Relaxed structures from a DFT study of CHNH2 adsorbed on Al/Sc-terminated Al3Sc(111)

They can include metastable forms and reference structures, such as a clean host or a free molecule. Learned potentials proposed many of the starting structures, and made any amorphous part.

A slab (Al48CH3NSc16), relaxed in rev-vdW-DF2 with the first 32 atoms held:
69
Lattice="11.5808 0 0 -5.7904 10.0292 0 0 0 22.5" pbc="T T F"
Sc 0 0 6
Al 2.895 0 6
Sc 5.79 0 6
Al 8.686 0 6
Al -1.448 2.507 6
Al 1.448 2.507 6
Al 4.343 2.507 6
Al 7.238 2.507 6
Sc -2.895 5.015 6
Al 0 5.015 6
Sc 2.895 5.015 6
Al 5.79 5.015 6
Al -4.343 7.522 6
Al -1.448 7.522 6
Al 1.448 7.522 6
Al 4.343 7.522 6
Al 1.448 0.836 8.364
Al 4.343 0.836 8.364
Al 7.238 0.836 8.364
Al 10.133 0.836 8.364
Sc 0 3.343 8.364
Al 2.895 3.343 8.364
Sc 5.79 3.343 8.364
Al 8.686 3.343 8.364
Al -1.448 5.85 8.364
Al 1.448 5.85 8.364
Al 4.343 5.85 8.364
Al 7.238 5.85 8.364
Sc -2.895 8.358 8.364
Al 0 8.358 8.364
Sc 2.895 8.358 8.364
Al 5.79 8.358 8.364
Sc 2.905 1.671 10.694
Al -1.434 4.185 10.73
Sc 5.796 6.678 10.694
Al 1.45 9.179 10.73
Al -0.007 1.704 10.809
Al 5.785 1.699 10.752
Sc 8.679 1.675 10.757
Al 1.422 4.162 10.771
Al 4.381 4.157 10.756
Al 7.211 4.17 10.752
Al -2.903 6.735 10.769
Sc -0.004 6.688 10.757
Al 2.898 6.717 10.771
Al -4.345 9.195 10.781
Al -1.493 9.176 10.769
Al 4.312 9.184 10.809
Sc -2.89 5.019 13.037
Sc 2.912 5.005 13.044
Sc -0.001 10.023 13.037
Al 7.179 2.542 13.15
Sc 11.528 0.031 13.199
Al 1.514 2.535 13.168
Al 4.368 2.515 13.245
Al 5.796 4.99 13.245
Al -4.315 7.528 13.234
Al 4.353 7.451 13.168
Al -2.886 10.002 13.234
Al -1.366 2.586 13.26
Al 0.006 4.986 13.272
Al -1.472 7.536 13.274
Al 1.476 7.531 13.273
Al 2.869 9.919 13.26
C 9.926 0.957 14.556
H 9.13 1.414 15.171
N 11.001 0.338 15.347
H -0.041 0.995 15.917
H 4.912 9.574 15.92

A slab (Al48CH3NSc16), relaxed in rev-vdW-DF2 with the first 32 atoms held:
69
Lattice="11.5808 0 0 -5.7904 10.0292 0 0 0 22.5" pbc="T T F"
Sc 0 0 6
Al 2.895 0 6
Sc 5.79 0 6
Al 8.686 0 6
Al -1.448 2.507 6
Al 1.448 2.507 6
Al 4.343 2.507 6
Al 7.238 2.507 6
Sc -2.895 5.015 6
Al 0 5.015 6
Sc 2.895 5.015 6
Al 5.79 5.015 6
Al -4.343 7.522 6
Al -1.448 7.522 6
Al 1.448 7.522 6
Al 4.343 7.522 6
Al 1.448 0.836 8.364
Al 4.343 0.836 8.364
Al 7.238 0.836 8.364
Al 10.133 0.836 8.364
Sc 0 3.343 8.364
Al 2.895 3.343 8.364
Sc 5.79 3.343 8.364
Al 8.686 3.343 8.364
Al -1.448 5.85 8.364
Al 1.448 5.85 8.364
Al 4.343 5.85 8.364
Al 7.238 5.85 8.364
Sc -2.895 8.358 8.364
Al 0 8.358 8.364
Sc 2.895 8.358 8.364
Al 5.79 8.358 8.364
Sc 2.892 1.665 10.72
Sc 8.679 1.685 10.715
Al 4.343 4.166 10.748
Al 1.465 9.203 10.745
Al 4.314 9.202 10.748
Al 0.003 1.725 10.768
Al 5.778 1.726 10.769
Al -1.429 4.171 10.754
Al 1.435 4.164 10.753
Al 7.209 4.17 10.758
Al -2.898 6.726 10.775
Sc 0.014 6.692 10.754
Al 2.89 6.738 10.772
Sc 5.769 6.69 10.751
Al -4.33 9.175 10.768
Al -1.47 9.174 10.77
Sc 0.001 0.017 13.046
Sc 5.787 0.016 13.045
Al -0.051 4.933 13.131
Al 5.831 4.928 13.127
Sc 8.684 5.015 13.055
Sc 2.891 5.094 13.143
Al 8.68 0 13.162
Al -1.438 2.515 13.25
Al 1.426 2.514 13.244
Al 4.361 2.52 13.236
Al 7.228 2.513 13.259
Al -4.321 7.563 13.274
Al -1.468 7.551 13.283
Al 1.366 7.561 13.28
Al 4.429 7.555 13.292
Al -2.903 10.028 13.268
C 2.891 6.91 14.582
N 2.891 5.617 15.297
H 2.892 7.773 15.266
H 2.055 5.453 15.863
H 3.727 5.453 15.863
